Relaxed structures: amorphous SiO2/HfO2 with an oxide layer of 75% Bi and 25% Sn

Each slab has the added oxide between SiO2 below and HfO2 above. Learned potentials melted, quenched and relaxed it. DFT then relaxed only its middle, for up to 12 steps.

A slab (Bi6Hf24O109Si24Sn2), relaxed in r2SCAN:
165
Lattice="10.5 0 0 0 10.5 0 0 0 30" pbc="T T F"
O 7.79 6.24 5.508
O 10.41 6.859 5.498
O 4.939 6.402 5.56
O 6.233 4.165 5.733
O 9.533 4.225 5.838
O 2.525 7.428 5.883
O 0.733 9.463 5.87
O 2.498 0.951 6.048
O 7.831 2.153 6.13
Si 6.339 5.727 6.063
Si 9.263 5.832 6.091
O 10.414 1.648 6.155
Si 0.988 7.881 6.219
O 5.089 1.95 6.292
Si 1.001 0.464 6.496
Si 6.422 2.822 6.601
Si 9.294 2.764 6.564
Si 3.802 6.824 6.675
Si 3.625 1.691 6.96
O 2.949 3.075 7.446
O 4.55 7.909 7.64
O 3.467 5.588 7.708
O 6.349 5.993 7.67
O 9.305 6.053 7.715
O 0.857 7.606 7.821
O 0.977 0.293 8.102
O 1.061 4.887 8.058
O 7.126 8.416 8.145
O 3.947 0.714 8.193
O 9.174 3.035 8.188
O 6.599 3.22 8.188
Si 2.572 4.368 8.321
Si 5.906 7.375 8.375
Si 0.24 6.236 8.451
O 9.079 9.995 8.833
O 6.504 0.295 8.938
Si 7.905 3.385 9.165
Si 7.565 9.588 9.164
Si 0.002 0.061 9.38
Si 4.961 0.465 9.5
O 2.936 4.102 9.852
O 5.637 7.117 9.938
O 8.223 4.8 9.967
O 0.301 6.28 10.045
O 10.272 1.35 10.335
O 0.63 9.393 10.287
O 4.668 9.535 10.284
O 7.654 2.614 10.602
O 4.876 1.556 10.708
O 7.252 9.047 10.685
Si 5.726 8.448 10.871
Si 2.666 3.783 11.411
Si 8.213 3.97 11.403
Si 0.842 6.226 11.545
O 1.654 2.553 11.588
Si 0.094 2.133 11.735
Si 0.946 9.062 11.815
O 9.7 3.52 11.899
O 1.669 7.594 11.852
O 1.89 5.094 11.992
O 4.067 3.513 12.173
Si 4.873 2.053 12.301
O 5.498 7.873 12.346
O 1.985 10.104 12.392
O 7.386 4.764 12.539
O 9.991 6.232 12.453
O 10.082 8.868 12.697
O 10.328 1.28 13.051
O 6.238 2.128 13.147
O 3.881 1.139 13.194
Sn 6.521 6.414 13.161
Si 9.621 7.499 13.447
Si 2.937 10.442 13.67
O 8.041 7.46 13.776
O 3.838 9.157 14.023
Bi 3.231 7.176 14.278
O 5.132 6.033 14.434
Bi 7.377 0.967 14.832
O 10.468 7.162 14.766
O 1.976 0.4 14.892
O 0.9 3.467 14.868
Bi 9.634 4.603 15.008
Hf 0.193 1.339 15.05
O 8.824 2.493 15.181
O 9.653 10.281 15.698
O 2.898 7.848 16.203
Bi 5.131 4.097 16.321
Bi 0.329 8.571 16.545
O 3.298 5.172 16.562
Hf 1.778 3.705 16.745
O 6.545 1.053 16.76
O 3.515 2.607 16.793
O 0.125 5.116 16.782
O 0.726 1.891 17.036
O 5.733 6.126 17.176
Hf 3.848 6.965 17.738
Bi 3.504 0.62 17.777
O 9.569 7.573 18.027
O 4.681 8.796 18.224
O 8.754 2.098 18.419
O 5.693 3.877 18.405
O 1.289 9.728 18.355
O 1.494 4.369 18.616
O 8.838 10.075 18.577
Hf 7.189 0.814 18.698
Hf 0.02 0.875 18.745
O 8.627 4.989 18.785
Sn 0.036 5.888 18.81
O 2.037 7.05 18.791
Hf 6.665 5.723 18.942
O 5.051 1.226 19.141
O 2.172 1.548 19.236
O 4.818 6.591 19.619
O 7.23 7.414 19.816
Hf 8.872 8.564 19.953
Hf 8.732 3.33 20.075
Hf 5.317 8.5 20.094
Hf 1.62 8.601 20.069
Hf 5.301 2.988 20.162
Hf 1.679 3.21 20.218
O 7.133 2.034 20.331
O 10.401 2.087 20.315
O 10.456 7.285 20.347
O 6.938 9.819 20.392
O 3.534 3.952 20.578
O 6.835 4.505 20.617
O 10.487 4.566 20.6
O 3.458 9.38 20.588
O 0.01 9.856 20.579
O 1.727 3.293 22.251
O 5.225 3.292 22.25
O 8.726 3.292 22.252
O 1.724 8.542 22.252
O 5.226 8.542 22.254
O 8.726 8.543 22.254
O 1.727 0.568 22.447
O 5.229 0.567 22.446
O 1.729 5.818 22.444
O 5.226 5.817 22.447
O 8.726 0.566 22.451
O 8.727 5.816 22.45
Hf 3.477 4.703 22.735
Hf 6.975 4.704 22.735
Hf 10.478 4.704 22.735
Hf 3.477 9.954 22.736
Hf 6.976 9.953 22.74
Hf 10.477 9.953 22.738
Hf 1.728 2.04 23.834
Hf 5.227 2.038 23.834
Hf 8.726 2.039 23.835
Hf 1.728 7.288 23.834
Hf 5.226 7.288 23.836
Hf 8.728 7.288 23.836
O 3.476 3.331 24.207
O 6.973 3.33 24.206
O 10.477 3.33 24.205
O 3.473 8.582 24.206
O 6.976 8.581 24.211
O 10.477 8.578 24.209
O 3.478 0.891 24.26
O 6.976 0.891 24.265
O 10.477 0.891 24.261
O 3.477 6.14 24.263
O 6.975 6.141 24.26
O 10.48 6.138 24.26

A slab (Bi6Hf24O109Si24Sn2), relaxed in r2SCAN:
165
Lattice="10.5 0 0 0 10.5 0 0 0 29" pbc="T T F"
O 7.074 5.351 5.09
O 8.519 3.264 5.161
O 4.987 6.878 5.25
O 9.658 9.838 5.281
O 0.181 1.954 5.429
O 0.359 4.674 5.442
O 5.812 2.971 5.528
O 2.232 6.563 5.52
O 10.15 7.222 5.453
O 7.643 7.976 5.53
O 3.707 4.437 5.565
Si 6.57 6.749 5.74
Si 7.146 3.866 5.758
Si 9.993 3.36 5.852
Si 3.713 6.039 5.913
Si 0.732 6.16 6.021
Si 9.18 8.419 5.957
Si 0.029 0.477 6.081
O 3.584 1.677 6.173
Si 4.358 3.107 6.262
O 1.559 10.446 6.289
Si 2.772 0.63 7.132
O 6.54 6.491 7.329
O 7.267 3.893 7.383
O 6.447 10.07 7.413
O 9.779 0.637 7.525
O 9.819 3.483 7.464
O 3.912 6.239 7.517
O 9.44 8.628 7.576
O 0.684 6.24 7.651
O 3.672 9.899 7.733
O 4.418 3.445 7.832
Si 8.556 4.02 8.338
Si 5.299 6.483 8.341
Si 5.255 9.753 8.299
O 2.139 1.494 8.36
Si 9.726 9.904 8.602
O 8.817 5.601 8.661
O 5.165 8.042 8.922
Si 10.323 6.169 8.993
Si 4.584 3.878 9.374
O 0.64 10.047 9.405
O 5.313 5.363 9.484
O 8.499 9.977 9.633
Si 1.372 0.978 9.723
O 8.463 3.117 9.681
O 0.774 5.208 9.904
O 10.195 7.529 9.887
O 4.984 10.353 9.85
O 3.093 3.963 10.068
O 5.475 2.861 10.191
O 0.32 2.075 10.264
Bi 3.743 8.748 10.524
Si 2.08 4.952 10.817
Si 9.362 2.476 10.864
O 2.296 0.543 11.02
Si 8.29 10.073 11.226
O 2.96 6.272 11.266
O 8.667 1.155 11.549
Si 10.137 7.677 11.508
Bi 5.574 1.422 11.734
O 6.792 9.847 11.756
O 9.194 8.922 11.919
O 9.473 3.558 12.049
O 9.758 6.217 12.08
O 4.983 7.628 12.069
O 1.079 8.122 12.098
O 1.405 4.465 12.214
O 4.164 10.009 12.411
Si 2.825 0.484 12.593
Si 3.829 6.605 12.648
Si 10.336 4.79 12.654
O 3.473 1.884 12.954
O 4.257 5.3 13.425
Sn 5.82 9.182 13.543
Si 1.607 8.437 13.611
O 1.852 10.097 13.576
O 3.015 7.624 13.655
O 6.221 0.626 13.985
O 7.098 7.855 14.067
O 10.324 4.871 14.22
Bi 3.184 3.884 14.685
O 0.675 7.909 14.788
O 8.358 2.049 15.555
Bi 6.601 6.456 15.594
Bi 10.111 0.92 15.674
O 5.294 9.537 15.741
O 4.864 3.986 15.818
O 8.581 5.952 15.817
Hf 0.059 6.152 15.763
Hf 6.799 0.702 15.903
O 1.705 4.912 15.984
O 8.454 9.996 15.96
O 6.342 2.175 17.302
O 0.049 2.409 17.278
Bi 8.444 3.678 17.299
O 6.949 7.686 17.359
O 10.343 7.745 17.46
O 3.151 2.579 17.55
O 10.343 5.115 17.623
O 3.147 7.834 17.552
O 10.369 10.331 17.639
O 6.574 5.018 17.674
Sn 4.834 9.096 17.726
O 3.133 10.337 17.683
O 6.69 10.197 17.803
Hf 4.898 3.786 17.856
Hf 1.584 3.9 17.934
O 3.307 5.075 17.897
Hf 8.526 9.035 17.899
Hf 1.523 8.987 18.096
O 8.454 2.274 19.043
Hf 6.635 1.209 19.209
Hf 3.207 1.257 19.163
Hf 10.261 1.263 19.18
Hf 6.795 6.383 19.168
Hf 10.195 6.404 19.22
Hf 3.322 6.511 19.223
O 5.089 7.649 19.166
O 1.436 2.394 19.438
O 4.967 2.397 19.426
O 8.523 7.63 19.358
O 1.481 7.608 19.499
O 1.442 5.087 19.637
O 8.513 5.128 19.622
O 1.461 10.337 19.649
O 8.557 10.305 19.572
O 4.921 10.362 19.587
O 5.037 5.154 19.686
O 3.235 1.004 21.301
O 6.74 1 21.301
O 10.237 1.004 21.304
O 3.234 6.255 21.303
O 6.739 6.251 21.298
O 10.24 6.252 21.298
O 3.238 3.725 21.498
O 6.738 3.723 21.491
O 10.238 3.724 21.5
O 3.237 8.976 21.5
O 6.739 8.973 21.494
O 10.237 8.975 21.495
Hf 1.488 4.84 21.787
Hf 4.988 4.839 21.782
Hf 8.488 4.838 21.781
Hf 1.486 10.09 21.787
Hf 4.988 10.088 21.784
Hf 8.488 10.09 21.785
Hf 3.238 2.252 22.887
Hf 6.737 2.253 22.884
Hf 10.237 2.252 22.891
Hf 3.236 7.503 22.888
Hf 6.738 7.501 22.884
Hf 10.237 7.502 22.884
O 1.487 0.958 23.262
O 4.987 0.956 23.256
O 8.488 0.958 23.261
O 1.488 3.401 23.314
O 4.989 3.398 23.309
O 8.484 3.4 23.311
O 1.485 6.207 23.261
O 4.989 6.205 23.257
O 8.489 6.207 23.254
O 4.988 8.647 23.311
O 8.486 8.649 23.311
O 1.485 8.65 23.312

A slab (Bi6Hf24O109Si24Sn2), relaxed in r2SCAN:
165
Lattice="10.5 0 0 0 10.5 0 0 0 29" pbc="T T F"
O 1.726 0.815 5.005
O 8.563 4.352 5.058
O 8.873 7.211 5.138
O 9.904 9.843 5.126
O 4.494 1.259 5.203
O 7.326 1.817 5.328
O 9.898 2.016 5.363
O 2.766 3.223 5.386
O 5.592 3.574 5.61
Si 0.227 0.651 5.667
Si 2.967 1.622 5.697
Si 8.563 2.838 5.744
Si 8.208 5.837 5.714
O 6.58 5.995 5.667
Si 5.797 2.002 5.871
O 1.761 5.754 5.89
Si 9.53 8.482 5.953
Si 2.728 4.519 6.339
Si 5.654 4.928 6.475
O 0.451 7.987 6.507
O 4.114 5.325 6.601
Si 1.43 6.865 7.041
O 8.553 8.902 7.167
O 0.432 0.506 7.282
O 2.876 1.287 7.291
O 8.64 5.703 7.285
O 5.712 1.647 7.442
O 8.455 3.114 7.357
O 2.737 7.598 7.672
O 2.188 3.916 7.755
O 6.353 4.644 7.921
Si 7.969 4.474 8.132
Si 1.719 0.686 8.266
O 0.811 6.047 8.293
O 6.681 10.021 8.584
Si 8.082 9.222 8.664
Si 5.861 0.892 8.862
O 2.293 9.812 8.876
Si 1.687 4.861 9.021
Si 2.817 8.324 9.12
Bi 9.551 1.635 9.353
O 1.206 1.522 9.507
O 9.17 10.104 9.49
O 7.945 7.886 9.6
O 4.516 0.587 9.66
O 8.366 4.448 9.673
O 6.753 1.965 9.764
O 4.234 7.773 9.751
O 2.958 5.338 9.897
O 0.641 4.078 9.974
O 1.97 7.667 10.379
Si 3.328 6.729 10.733
Si 7.72 7.749 11.206
Si 8.105 4.743 11.27
Bi 3.452 1.012 11.441
O 9.83 2.204 11.378
Si 6.374 2.253 11.352
Si 0.185 3.586 11.445
O 7.418 6.171 11.486
O 6.519 8.724 11.643
O 4.832 2.541 11.653
O 7.22 3.535 11.842
O 6.872 0.865 12.046
O 9.576 4.685 12.005
O 3.86 6.502 12.178
O 8.986 8.136 12.168
O 1.469 3.402 12.389
Si 6.156 9.98 12.602
O 4.558 10.172 12.644
Bi 9.319 0.562 13.59
O 0.294 6.705 13.593
Si 9.568 7.787 13.655
O 0.875 1.19 13.818
Si 1.517 2.69 13.888
O 6.89 9.793 14.025
O 3.057 2.59 14.321
O 5.257 5.153 14.408
Bi 3.869 6.835 14.402
O 10.008 9.173 14.386
O 8.519 6.959 14.644
Sn 10.055 5.263 14.741
O 0.529 3.568 14.804
O 8.313 4.427 15.091
O 5.974 2.043 15.156
O 8.471 1.165 15.43
Hf 4.571 3.508 15.386
O 5.636 7.564 15.375
Hf 6.835 6.033 15.686
Hf 6.517 0.093 15.835
O 3.041 5.133 15.887
Bi 2.059 10.284 15.916
Hf 7.675 2.89 16.296
O 2.753 8.378 16.254
O 4.587 10.427 16.308
O 0.393 5.84 16.426
O 6.179 4.269 16.596
Si 1.848 5.339 16.971
O 3.922 2.819 17.216
Bi 9.357 8.345 17.173
O 0.332 10.011 17.248
O 7.65 9.624 17.36
O 7.561 6.625 17.489
O 6.549 1.361 17.608
O 1.745 3.973 17.881
Sn 4.462 1.062 18.016
O 8.425 3.29 18.015
O 2.218 6.592 17.99
O 2.644 0.05 18.053
Hf 3.58 8.401 18.146
O 4.991 7.211 18.474
O 5.043 9.863 18.962
Hf 3.723 3.724 19.129
O 5.418 4.776 19.241
O 10.353 8.384 19.185
Hf 6.656 6.601 19.329
Hf 0.95 10.238 19.255
Hf 6.958 10.288 19.306
O 10.475 1.414 19.404
Hf 6.936 3.298 19.402
O 5.085 2.219 19.548
Hf 0.694 3.26 19.557
O 10.392 5.114 19.58
Hf 0.988 6.676 19.611
O 2.495 2.144 19.812
O 2.415 8.556 19.833
O 7.569 8.476 19.882
O 7.745 1.498 20.017
O 7.778 5.056 20.018
O 2.52 5.071 20.053
O 1.287 3.344 21.581
O 6.536 3.344 21.587
O 1.285 6.845 21.582
O 6.534 6.846 21.587
O 1.284 10.343 21.582
O 6.533 10.345 21.588
O 3.815 3.344 21.781
O 9.064 3.345 21.784
O 3.813 6.844 21.781
O 9.062 6.847 21.785
O 3.812 10.345 21.782
O 9.061 10.345 21.785
Hf 2.701 1.595 22.065
Hf 7.95 1.596 22.073
Hf 2.702 5.093 22.066
Hf 7.952 5.095 22.071
Hf 2.7 8.594 22.066
Hf 7.948 8.596 22.074
Hf 0.039 3.344 23.169
Hf 5.287 3.343 23.171
Hf 0.038 6.845 23.169
Hf 5.285 6.843 23.171
Hf 0.037 10.344 23.169
Hf 5.284 10.344 23.172
O 1.332 1.595 23.537
O 6.581 1.594 23.544
O 1.333 5.092 23.537
O 6.582 5.094 23.541
O 1.333 8.595 23.54
O 6.58 8.594 23.546
O 4.14 1.595 23.594
O 9.392 1.595 23.597
O 4.141 5.094 23.595
O 9.393 5.097 23.596
O 4.14 8.594 23.593
O 9.393 8.597 23.598

A slab (Bi6Hf24O109Si24Sn2), relaxed in r2SCAN:
165
Lattice="10.5 0 0 0 10.5 0 0 0 29" pbc="T T F"
O 9.453 1.031 5.028
O 2.692 1.472 5.04
O 0.976 9.902 5.02
O 9.105 8.671 5.226
O 3.424 9.337 5.213
O 3.265 4.152 5.263
O 4.354 6.725 5.286
O 8.498 3.562 5.409
Si 9.963 10.041 5.539
Si 2.359 10.477 5.635
O 0.69 3.065 5.658
O 5.934 4.643 5.698
Si 9.647 2.476 5.823
Si 2.338 2.895 5.79
O 8.193 6.123 5.753
Si 4.397 5.188 5.901
Si 4.208 8.184 6.033
Si 7.524 4.675 6.138
O 5.645 8.907 6.311
Si 8.807 7.499 6.359
O 10.143 7.243 7.223
O 9.979 10.101 7.161
O 2.252 0.192 7.267
O 2.799 2.696 7.347
O 9.347 2.107 7.386
O 3.351 7.867 7.386
O 7.481 0.161 7.513
O 3.961 5.355 7.469
O 7.769 8.031 7.466
Si 6.704 9.219 7.496
O 7.533 4.379 7.724
Si 9.003 0.622 7.943
Si 2.952 1.328 8.211
Si 3.072 6.487 8.221
O 1.5 6.109 8.355
O 4.458 0.77 8.475
Si 0.025 6.594 8.595
O 9.832 5.174 8.869
O 6.012 9.223 8.971
Si 7.401 4.153 9.324
O 9.224 0.431 9.48
O 6.246 3.05 9.589
O 2.127 1.373 9.672
O 3.626 6.682 9.724
Si 5.004 10.285 9.652
O 10.26 7.535 9.872
O 6.992 5.566 10.043
O 8.712 3.477 10.126
Si 10.061 4.379 10.265
O 3.951 9.297 10.374
O 1.102 3.921 10.474
O 5.568 0.796 10.781
Si 3.972 7.752 10.883
Si 5.815 2.413 11.036
Si 1.328 0.793 11.073
O 1.278 9.678 11.183
Si 9.678 7.104 11.329
Si 6.834 6.464 11.401
O 8.11 7.517 11.431
Bi 8.473 0.639 11.524
O 10.46 1.524 11.488
O 4.481 3.275 11.491
O 9.777 5.467 11.474
O 5.439 7.327 11.452
Sn 2.511 3.25 11.65
O 2.809 7.686 12.011
O 7.025 2.416 12.111
O 2.411 1.36 12.207
O 0.132 7.732 12.444
Si 1.507 8.619 12.425
O 6.921 5.565 12.725
O 2.247 3.744 13.49
O 8.843 0.128 13.614
Bi 8.572 4.003 13.589
O 1.688 9.26 13.879
O 0.284 1.747 14.48
Bi 5.262 5.334 14.471
O 10.386 4.629 14.582
Si 1.476 4.656 14.723
O 2.189 6.09 14.676
Bi 2.277 1.692 14.84
Si 9.402 0.955 14.866
O 8.294 2.216 15.109
O 7.193 4.604 15.077
Bi 1.572 7.894 15.686
O 4.995 3.536 15.78
Bi 6.329 8.79 15.849
O 2.109 3.65 15.916
O 5.13 6.992 15.896
O 10.211 7.135 16.11
O 4.924 10.264 16.053
O 9.602 0.056 16.161
Hf 6.967 3.012 16.482
Hf 3.747 3.735 17.445
O 3.054 1.659 17.512
O 7.843 4.394 17.62
O 2.836 5.6 17.62
O 8.261 1.846 17.834
O 5.698 1.947 17.796
O 5.845 8.605 17.899
O 3.308 8.769 17.911
O 8.463 8.796 17.864
Hf 4.386 0.13 18.029
O 0.31 1.88 18.011
O 5.291 5.093 18.047
Hf 9.768 7.187 18.046
O 0.546 8.879 17.977
O 0.051 5.18 18.104
Hf 9.619 0.045 18.184
Hf 4.359 6.967 18.243
Sn 9.564 3.454 18.47
O 2.859 3.577 19.284
O 8.107 6.756 19.256
Hf 1.791 1.789 19.404
Hf 6.836 5.06 19.441
Hf 1.677 5.318 19.422
Hf 7.146 8.66 19.45
Hf 6.927 1.76 19.507
Hf 1.897 8.833 19.478
O 8.16 0.008 19.646
O 2.956 0.117 19.581
O 2.945 6.991 19.72
O 5.627 0.019 19.752
O 0.42 7.08 19.833
O 0.432 0.046 19.888
O 8.203 3.472 19.927
O 5.653 6.991 19.885
O 5.689 3.414 20.003
O 0.475 3.507 19.99
O 1.57 1.752 21.572
O 6.821 1.751 21.573
O 1.57 5.245 21.57
O 6.819 5.248 21.575
O 6.818 8.749 21.573
O 1.568 8.751 21.567
O 4.292 1.746 21.762
O 9.542 1.754 21.768
O 4.292 5.243 21.767
O 9.54 5.249 21.766
O 4.29 8.745 21.764
O 9.54 8.751 21.768
Hf 0.156 0.002 22.054
Hf 0.16 3.502 22.056
Hf 5.41 3.496 22.055
Hf 0.155 6.999 22.051
Hf 5.406 6.995 22.055
Hf 5.407 10.497 22.054
Hf 2.824 1.745 23.155
Hf 8.073 1.751 23.159
Hf 2.821 5.243 23.156
Hf 8.072 5.248 23.159
Hf 2.819 8.745 23.153
Hf 8.069 8.748 23.158
O 6.776 -0.001 23.53
O 1.529 3.5 23.531
O 6.778 3.499 23.531
O 1.525 7 23.523
O 6.774 7.002 23.53
O 1.526 10.497 23.527
O 9.217 0.001 23.579
O 3.971 3.492 23.58
O 9.221 3.502 23.584
O 3.966 6.993 23.579
O 9.217 6.998 23.58
O 3.968 10.495 23.577

A slab (Bi6Hf24O109Si24Sn2), relaxed in r2SCAN:
165
Lattice="10.5 0 0 0 10.5 0 0 0 30" pbc="T T F"
O 9.097 1.572 5.376
O 8.231 4.339 5.465
O 7.171 6.848 5.466
O 8.261 9.441 5.522
O 0.413 10.182 5.765
Si 9.341 0.075 6.027
O 5.529 4.785 6.137
Si 7.1 5.345 6.147
O 3.192 10.084 6.117
Si 8.939 3.014 6.168
Si 7.196 8.347 6.154
O 5.653 8.899 6.172
O 5.599 0.946 6.351
O 2.897 3.779 6.589
O 10.487 3.394 6.679
Si 4.717 10.113 6.737
Si 1.708 10.411 6.749
O 1.726 1.472 7.188
O 7.702 2.66 7.192
Si 4.393 4.19 7.195
Si 1.526 3.075 7.253
Si 6.295 1.896 7.489
O 9.164 0.213 7.645
O 7.541 5.536 7.706
O 7.702 8.119 7.683
O 5.116 2.912 7.891
O 1.435 9.415 8.005
O 4.487 10.1 8.346
O 4.138 5.215 8.428
Si 7.386 6.855 8.65
O 6.744 0.899 8.68
O 1.603 3.578 8.786
Si 8.28 0.438 8.965
O 5.848 6.997 9.149
O 9.086 1.682 9.621
Si 1.523 9.311 9.62
Si 4.994 5.741 9.691
O 8.352 6.648 9.909
O 6.122 4.605 10.045
Si 4.432 10.074 9.966
O 0.717 7.993 10.123
O 8.159 9.773 10.092
O 3.037 9.282 10.207
O 0.832 0.079 10.391
Si 1.608 3.741 10.37
O 5.639 9.269 10.644
O 4.456 1.043 10.671
O 1.7 5.289 10.763
O 2.952 3.053 10.96
O 0.227 3.208 11.007
O 4.119 6.182 10.966
Si 9.399 2.3 11.061
Si 7.096 9.462 11.316
Si 6.767 4.072 11.43
O 8.076 3.133 11.457
Si 8.233 6.682 11.525
Si 4.193 2.302 11.657
Si 0.494 7.676 11.717
Si 2.753 5.922 11.839
Si 0.42 0.062 11.976
O 5.54 3.174 12.01
O 9.783 6.617 12.027
O 7.523 8.046 11.983
O 9.737 1.15 12.163
O 7.357 5.44 12.151
O 1.946 7.266 12.303
O 7.089 0.101 12.434
O 10.474 9.065 12.397
O 1.685 0.42 12.887
O 3.071 4.967 13.072
O 3.789 1.852 13.168
Si 2.99 0.587 13.806
O 4.053 9.858 13.829
Bi 6.665 0.847 14.311
Bi 9.02 5.281 14.843
O 0.998 6.012 14.774
O 0.11 3.466 14.949
Bi 2.153 4.237 14.876
O 7.909 3.476 15.138
O 8.529 0.548 15.155
O 2.545 0.926 15.317
Sn 4.297 8.809 15.507
O 6.221 9.516 15.478
O 2.272 8.535 15.648
O 7.724 6.832 15.662
O 4.828 6.982 15.794
Sn 9.331 2.229 15.874
Hf 1.259 6.919 16.487
Bi 7.775 8.546 16.686
Hf 1.708 10.237 16.725
O 0.276 1.182 16.933
O 2.637 5.472 16.858
O 10.038 5.842 17.026
O 0.212 8.787 17.05
O 3.866 9.76 17.303
Bi 4.693 5.788 17.483
O 8.833 2.643 17.749
Bi 4.814 1.725 18.144
O 6.491 7.584 18.447
O 6.481 0.04 18.564
O 5.917 3.394 18.716
O 1.172 7.051 18.743
O 3.864 7.302 18.665
O 1.456 10.427 18.752
Hf 10.148 1.787 18.917
O 0.57 3.686 18.944
Hf 10.158 5.506 18.993
Hf 10.489 8.848 19.11
Hf 4.946 9.02 19.072
O 3.055 2.298 19.351
O 9.226 10.365 19.363
O 8.336 5.118 19.629
O 9.161 7.454 19.611
O 4.37 0.363 19.741
O 8.592 2.134 20.242
Hf 7.102 3.601 20.249
O 3.344 5.197 20.157
Hf 7.312 6.963 20.238
Hf 7.438 0.367 20.296
Hf 2.083 3.696 20.326
Hf 2.523 6.994 20.308
Hf 2.505 0.225 20.421
O 3.507 8.809 20.551
O 6.423 8.874 20.727
O 0.993 1.775 20.801
O 6.169 5.416 20.836
O 0.837 5.488 20.797
O 1.003 8.905 20.819
O 6.171 1.842 20.882
O 2.135 0.123 22.449
O 2.137 3.627 22.45
O 7.387 0.131 22.456
O 7.387 3.621 22.455
O 2.137 7.125 22.454
O 7.386 7.125 22.454
O 4.859 0.126 22.645
O 10.108 0.125 22.644
O 4.859 3.624 22.648
O 10.11 3.626 22.646
O 4.86 7.124 22.649
O 10.108 7.126 22.648
Hf 0.724 1.876 22.931
Hf 5.977 1.875 22.941
Hf 0.725 5.376 22.936
Hf 5.974 5.374 22.938
Hf 0.724 8.875 22.934
Hf 5.974 8.877 22.936
Hf 3.388 0.123 24.034
Hf 8.64 0.125 24.039
Hf 3.387 3.623 24.037
Hf 8.64 3.624 24.04
Hf 3.388 7.124 24.038
Hf 8.639 7.125 24.038
O 2.094 1.876 24.404
O 7.345 1.878 24.418
O 2.094 5.375 24.411
O 7.345 5.376 24.411
O 2.094 8.879 24.409
O 7.344 8.879 24.409
O 4.535 1.873 24.463
O 9.788 1.874 24.459
O 4.535 5.373 24.462
O 9.786 5.375 24.462
O 4.535 8.874 24.46
O 9.786 8.875 24.462
